Relaxed structures: Pm-3m RbGeI3(110) on Pmc21 AlInN2(100) [wurtzite (11-20)]

2 cells of RbGeI3(110) on 3 of AlInN2(100), with [001] along [010]; the film is strained by −1.1% and −2.3% in the plane and +1.7% along its normal. The learned potential PET-MAD placed the film on the substrate, for up to three pairs of terminations. DFT then relaxed up to 6 Å on each side of the interface, with the rest of the substrate held and the rest of the film rigid, and the same atoms of each slab alone.

The interface (36 Al, 12 Ge, 36 I, 36 In, 72 N and 12 Rb atoms), relaxed in r2SCAN+rVV10:
204
Lattice="0 5.7621 0 -16.1045 0 0 0 0 57.6" pbc="T T F"
In -13.349 0.914 6.733
In -7.981 0.914 6.733
In -2.613 0.914 6.733
N -11.294 1.071 6.691
N -5.926 1.071 6.691
N -0.557 1.071 6.691
N -13.979 4.695 6.693
N -8.611 4.695 6.693
N -3.243 4.695 6.693
In -16.035 4.851 6.73
In -10.666 4.851 6.73
In -5.298 4.851 6.73
N -14.235 2.113 8.237
N -8.867 2.113 8.237
N -3.499 2.113 8.237
N -11.55 3.653 8.236
N -6.182 3.653 8.236
N -0.814 3.653 8.236
Al -10.748 1.951 8.252
Al -5.379 1.951 8.252
Al -0.011 1.951 8.252
Al -13.431 3.813 8.252
Al -8.063 3.813 8.252
Al -2.695 3.813 8.252
In -13.43 1.01 9.915
In -8.062 1.01 9.915
In -2.693 1.01 9.915
N -11.246 1.095 9.919
N -5.878 1.095 9.919
N -0.51 1.095 9.919
N -13.929 4.669 9.92
N -8.561 4.669 9.92
N -3.193 4.669 9.92
In -10.745 4.753 9.916
In -5.377 4.753 9.916
In -0.009 4.753 9.916
Al -16.093 1.957 11.552
Al -10.725 1.957 11.552
Al -5.357 1.957 11.552
N -14.217 2.109 11.552
N -8.849 2.109 11.552
N -3.481 2.109 11.552
N -11.533 3.653 11.552
N -6.164 3.653 11.552
N -0.796 3.653 11.552
Al -13.409 3.805 11.552
Al -8.041 3.805 11.552
Al -2.673 3.805 11.552
In -13.416 1.014 13.196
In -8.048 1.014 13.196
In -2.68 1.014 13.196
N -11.235 1.093 13.196
N -5.867 1.093 13.196
N -0.499 1.093 13.196
In -16.101 4.748 13.196
N -13.919 4.669 13.196
In -10.732 4.748 13.196
N -8.551 4.669 13.196
In -5.364 4.748 13.196
N -3.183 4.669 13.196
Al -16.093 1.957 14.84
Al -10.725 1.957 14.84
Al -5.357 1.957 14.84
N -14.217 2.109 14.84
N -8.849 2.109 14.84
N -3.481 2.109 14.84
N -11.533 3.653 14.84
N -6.164 3.653 14.84
N -0.796 3.653 14.84
Al -13.409 3.805 14.84
Al -8.041 3.805 14.84
Al -2.673 3.805 14.84
In -13.416 1.014 16.484
In -8.048 1.014 16.484
In -2.68 1.014 16.484
N -11.235 1.093 16.484
N -5.867 1.093 16.484
N -0.499 1.093 16.484
In -16.101 4.748 16.484
N -13.919 4.669 16.484
In -10.732 4.748 16.484
N -8.551 4.669 16.484
In -5.364 4.748 16.484
N -3.183 4.669 16.484
Al -16.093 1.957 18.128
Al -10.725 1.957 18.128
Al -5.357 1.957 18.128
N -14.217 2.109 18.128
N -8.849 2.109 18.128
N -3.481 2.109 18.128
N -11.533 3.653 18.128
N -6.164 3.653 18.128
N -0.796 3.653 18.128
Al -13.409 3.805 18.128
Al -8.041 3.805 18.128
Al -2.673 3.805 18.128
In -13.416 1.014 19.772
In -8.048 1.014 19.772
In -2.68 1.014 19.772
N -11.235 1.093 19.772
N -5.867 1.093 19.772
N -0.499 1.093 19.772
In -16.101 4.748 19.772
N -13.919 4.669 19.772
In -10.732 4.748 19.772
N -8.551 4.669 19.772
In -5.364 4.748 19.772
N -3.183 4.669 19.772
Al -16.091 1.948 21.381
Al -10.72 1.967 21.394
Al -5.345 1.968 21.399
N -8.838 2.118 21.407
N -3.465 2.091 21.434
N -0.786 3.645 21.408
N -11.517 3.672 21.435
Al -13.397 3.795 21.399
Al -8.039 3.814 21.381
Al -2.667 3.796 21.394
N -14.202 2.084 21.472
N -6.15 3.679 21.472
N -0.507 1.028 22.998
N -11.232 1.062 23.011
N -5.924 1.099 23.013
N -13.977 4.663 23.013
N -8.559 4.735 22.997
N -3.179 4.702 23.01
In -13.38 0.969 23.121
In -8.101 1.042 23.12
In -0.049 4.721 23.121
In -5.327 4.794 23.12
In -2.71 1.036 23.181
In -10.762 4.727 23.181
Al -16.036 2.055 24.4
Al -7.984 3.709 24.4
Al -5.373 2.01 24.541
Al -10.704 2.08 24.539
Al -2.651 3.684 24.539
Al -13.425 3.753 24.542
N -8.915 2.244 24.648
N -0.862 3.52 24.649
N -3.613 2.169 24.71
N -11.665 3.596 24.711
N -14.234 2.057 24.853
N -6.182 3.706 24.852
I -6.856 0.784 26.635
I -14.904 4.978 26.638
I -11.193 0.579 26.691
Ge -13.799 1.684 26.745
Ge -5.747 4.08 26.743
I -3.143 5.191 26.687
Rb -2.563 2.614 29.079
Rb -10.627 3.181 29.076
I -8.584 0.132 30.271
I -0.528 5.669 30.271
I -12.719 0.124 30.399
I -4.666 5.684 30.398
Ge -10.588 0.022 32.503
Ge -2.536 0.022 32.503
Rb -14.615 2.903 32.503
I -10.588 2.903 32.503
Rb -6.562 2.903 32.503
I -2.536 2.903 32.503
I -12.602 0.022 34.598
I -8.575 0.022 34.598
I -4.549 0.022 34.598
I -0.523 0.022 34.598
Ge -14.615 0.022 36.693
Ge -6.562 0.022 36.693
I -14.615 2.903 36.693
Rb -10.588 2.903 36.693
I -6.562 2.903 36.693
Rb -2.536 2.903 36.693
I -12.602 0.022 38.788
I -8.575 0.022 38.788
I -4.549 0.022 38.788
I -0.523 0.022 38.788
Ge -10.588 0.022 40.883
Ge -2.536 0.022 40.883
Rb -14.615 2.903 40.883
I -10.588 2.903 40.883
Rb -6.562 2.903 40.883
I -2.536 2.903 40.883
I -12.602 0.022 42.978
I -8.575 0.022 42.978
I -4.549 0.022 42.978
I -0.523 0.022 42.978
Ge -14.615 0.022 45.072
Ge -6.562 0.022 45.072
I -14.615 2.903 45.072
Rb -10.588 2.903 45.072
I -6.562 2.903 45.072
Rb -2.536 2.903 45.072
I -8.883 0.024 46.98
I -0.831 0.024 46.98
I -12.77 0.023 47.277
I -4.718 0.023 47.277
Rb -14.626 2.909 48.814
Rb -6.573 2.909 48.814
Ge -10.038 0.055 49.511
Ge -1.985 0.055 49.511
I -10.575 2.887 49.502
I -2.523 2.887 49.502
I -15.774 0.04 50.923
I -7.722 0.04 50.923

The strained slab of Pm-3m RbGeI3(110) alone (12 Ge, 36 I and 12 Rb atoms), relaxed in r2SCAN+rVV10:
60
Lattice="0 5.7621 0 -16.1045 0 0 0 0 38.4" pbc="T T F"
I -11.747 0.092 7.067
I -3.61 5.749 7.098
Ge -14.025 0.093 8.515
I -14.515 2.895 8.496
I -6.399 2.948 8.486
Ge -5.914 5.747 8.503
Rb -2.461 2.881 9.187
Rb -10.56 2.96 9.175
I -0.62 0.015 10.727
I -8.683 0.063 10.707
I -12.834 0.038 11.013
I -4.78 0.042 11.026
Ge -10.506 0.039 12.929
Ge -2.454 0.039 12.929
Rb -14.532 2.92 12.929
I -10.506 2.92 12.929
Rb -6.48 2.92 12.929
I -2.454 2.92 12.929
I -12.519 0.039 15.024
I -8.493 0.039 15.024
I -4.467 0.039 15.024
I -0.441 0.039 15.024
Ge -14.532 0.039 17.119
Ge -6.48 0.039 17.119
I -14.532 2.92 17.119
Rb -10.506 2.92 17.119
I -6.48 2.92 17.119
Rb -2.454 2.92 17.119
I -12.519 0.039 19.214
I -8.493 0.039 19.214
I -4.467 0.039 19.214
I -0.441 0.039 19.214
Ge -10.506 0.039 21.309
Ge -2.454 0.039 21.309
Rb -14.532 2.92 21.309
I -10.506 2.92 21.309
Rb -6.48 2.92 21.309
I -2.454 2.92 21.309
I -12.519 0.039 23.404
I -8.493 0.039 23.404
I -4.467 0.039 23.404
I -0.441 0.039 23.404
Ge -14.532 0.039 25.499
Ge -6.48 0.039 25.499
I -14.532 2.92 25.499
Rb -10.506 2.92 25.499
I -6.48 2.92 25.499
Rb -2.454 2.92 25.499
I -8.8 0.041 27.407
I -0.748 0.041 27.407
I -12.688 0.04 27.704
I -4.636 0.04 27.704
Rb -14.543 2.926 29.24
Rb -6.491 2.926 29.24
Ge -9.955 0.072 29.937
Ge -1.903 0.072 29.937
I -10.493 2.904 29.929
I -2.44 2.904 29.929
I -15.692 0.057 31.35
I -7.639 0.057 31.35

The interface (36 Al, 12 Ge, 36 I, 36 In, 72 N and 12 Rb atoms), relaxed in r2SCAN+rVV10:
204
Lattice="0 5.7621 0 -16.1045 0 0 0 0 60.48" pbc="T T F"
N -14.281 2.096 7.703
N -8.913 2.096 7.703
N -3.545 2.096 7.703
N -11.597 3.668 7.702
N -6.228 3.668 7.702
N -0.86 3.668 7.702
Al -16.03 2.176 8.017
Al -10.662 2.176 8.017
Al -5.294 2.176 8.017
Al -13.345 3.588 8.017
Al -7.977 3.588 8.017
Al -2.609 3.588 8.017
In -13.446 0.976 9.287
In -8.078 0.976 9.287
In -2.71 0.976 9.287
In -10.763 4.79 9.288
In -5.394 4.79 9.288
In -0.026 4.79 9.288
N -11.272 1.093 9.409
N -5.904 1.093 9.409
N -0.536 1.093 9.409
N -13.955 4.671 9.41
N -8.587 4.671 9.41
N -3.219 4.671 9.41
Al -16.089 1.969 11.046
Al -10.721 1.969 11.046
Al -5.353 1.969 11.046
N -14.203 2.084 10.998
N -8.835 2.084 10.998
N -3.467 2.084 10.998
N -11.517 3.679 10.997
N -6.149 3.679 10.997
N -0.781 3.679 10.997
Al -13.404 3.794 11.046
Al -8.036 3.794 11.046
Al -2.668 3.794 11.046
In -13.416 1.014 12.658
In -8.048 1.014 12.658
In -2.68 1.014 12.658
N -11.235 1.093 12.658
N -5.867 1.093 12.658
N -0.499 1.093 12.658
In -16.101 4.748 12.658
N -13.919 4.669 12.658
In -10.732 4.748 12.658
N -8.551 4.669 12.658
In -5.364 4.748 12.658
N -3.183 4.669 12.658
Al -16.093 1.957 14.303
Al -10.725 1.957 14.303
Al -5.357 1.957 14.303
N -14.217 2.109 14.303
N -8.849 2.109 14.303
N -3.481 2.109 14.303
N -11.533 3.653 14.303
N -6.164 3.653 14.303
N -0.796 3.653 14.303
Al -13.409 3.805 14.303
Al -8.041 3.805 14.303
Al -2.673 3.805 14.303
In -13.416 1.014 15.947
In -8.048 1.014 15.947
In -2.68 1.014 15.947
N -11.235 1.093 15.947
N -5.867 1.093 15.947
N -0.499 1.093 15.947
In -16.101 4.748 15.947
N -13.919 4.669 15.947
In -10.732 4.748 15.947
N -8.551 4.669 15.947
In -5.364 4.748 15.947
N -3.183 4.669 15.947
Al -16.093 1.957 17.591
Al -10.725 1.957 17.591
Al -5.357 1.957 17.591
N -14.217 2.109 17.591
N -8.849 2.109 17.591
N -3.481 2.109 17.591
N -11.533 3.653 17.591
N -6.164 3.653 17.591
N -0.796 3.653 17.591
Al -13.409 3.805 17.591
Al -8.041 3.805 17.591
Al -2.673 3.805 17.591
In -13.416 1.014 19.235
In -8.048 1.014 19.235
In -2.68 1.014 19.235
N -11.235 1.093 19.235
N -5.867 1.093 19.235
N -0.499 1.093 19.235
In -16.101 4.748 19.235
N -13.919 4.669 19.235
In -10.732 4.748 19.235
N -8.551 4.669 19.235
In -5.364 4.748 19.235
N -3.183 4.669 19.235
Al -16.093 1.957 20.878
Al -10.725 1.957 20.878
Al -5.357 1.957 20.878
N -14.217 2.109 20.878
N -8.849 2.109 20.878
N -3.481 2.109 20.878
N -11.533 3.653 20.878
N -6.164 3.653 20.878
N -0.796 3.653 20.878
Al -13.409 3.805 20.878
Al -8.041 3.805 20.878
Al -2.673 3.805 20.878
In -13.432 1.01 22.533
In -8.065 1.021 22.538
In -2.69 1.012 22.521
N -11.246 1.095 22.509
N -5.878 1.099 22.513
N -0.509 1.087 22.493
N -13.931 4.662 22.512
In -10.742 4.749 22.52
N -8.561 4.674 22.494
N -3.194 4.666 22.511
In -0.013 4.74 22.539
In -5.379 4.751 22.534
Al -0.021 1.929 24.169
Al -10.754 1.95 24.182
Al -5.384 1.954 24.188
N -14.244 2.106 24.207
N -8.876 2.129 24.202
N -3.504 2.111 24.198
N -11.556 3.648 24.196
N -0.824 3.631 24.203
N -6.192 3.654 24.208
Al -13.436 3.807 24.187
Al -8.073 3.83 24.169
Al -2.702 3.809 24.184
In -2.622 0.902 25.695
N -0.558 1.009 25.698
N -11.322 1.075 25.75
N -8.61 4.748 25.699
In -10.674 4.855 25.693
In -13.4 0.936 25.761
In -7.989 0.978 25.755
N -5.91 1.084 25.762
N -13.96 4.676 25.76
N -3.271 4.683 25.753
In -16.038 4.781 25.756
In -5.349 4.825 25.763
I -9.361 2.215 28.206
I -1.29 3.523 28.205
I -14.246 0.96 28.828
I -6.217 4.788 28.847
Ge -7.03 2.307 29.583
Ge -15.079 3.417 29.605
Rb -2.862 0.095 30.411
Rb -10.892 5.57 30.395
I -0.303 2.619 31.996
I -8.348 3.028 32.004
I -12.526 2.824 32.148
I -4.476 2.847 32.147
Ge -10.461 2.833 34.171
Ge -2.409 2.833 34.171
Rb -14.487 5.714 34.171
I -10.461 5.714 34.171
Rb -6.435 5.714 34.171
I -2.409 5.714 34.171
I -12.474 2.833 36.266
I -8.448 2.833 36.266
I -4.422 2.833 36.266
I -0.396 2.833 36.266
Ge -14.487 2.833 38.361
Ge -6.435 2.833 38.361
I -14.487 5.714 38.361
Rb -10.461 5.714 38.361
I -6.435 5.714 38.361
Rb -2.409 5.714 38.361
I -12.474 2.833 40.456
I -8.448 2.833 40.456
I -4.422 2.833 40.456
I -0.396 2.833 40.456
Ge -10.461 2.833 42.551
Ge -2.409 2.833 42.551
Rb -14.487 5.714 42.551
I -10.461 5.714 42.551
Rb -6.435 5.714 42.551
I -2.409 5.714 42.551
I -12.474 2.833 44.646
I -8.448 2.833 44.646
I -4.422 2.833 44.646
I -0.396 2.833 44.646
Ge -14.487 2.833 46.741
Ge -6.435 2.833 46.741
I -14.487 5.714 46.741
Rb -10.461 5.714 46.741
I -6.435 5.714 46.741
Rb -2.409 5.714 46.741
I -12.167 2.835 48.649
I -4.114 2.835 48.649
I -8.279 2.834 48.946
I -0.227 2.834 48.946
Rb -14.476 5.72 50.483
Rb -6.424 5.72 50.483
Ge -11.012 2.866 51.179
Ge -2.959 2.866 51.179
I -10.474 5.698 51.171
I -2.422 5.698 51.171
I -13.327 2.851 52.592
I -5.275 2.851 52.592
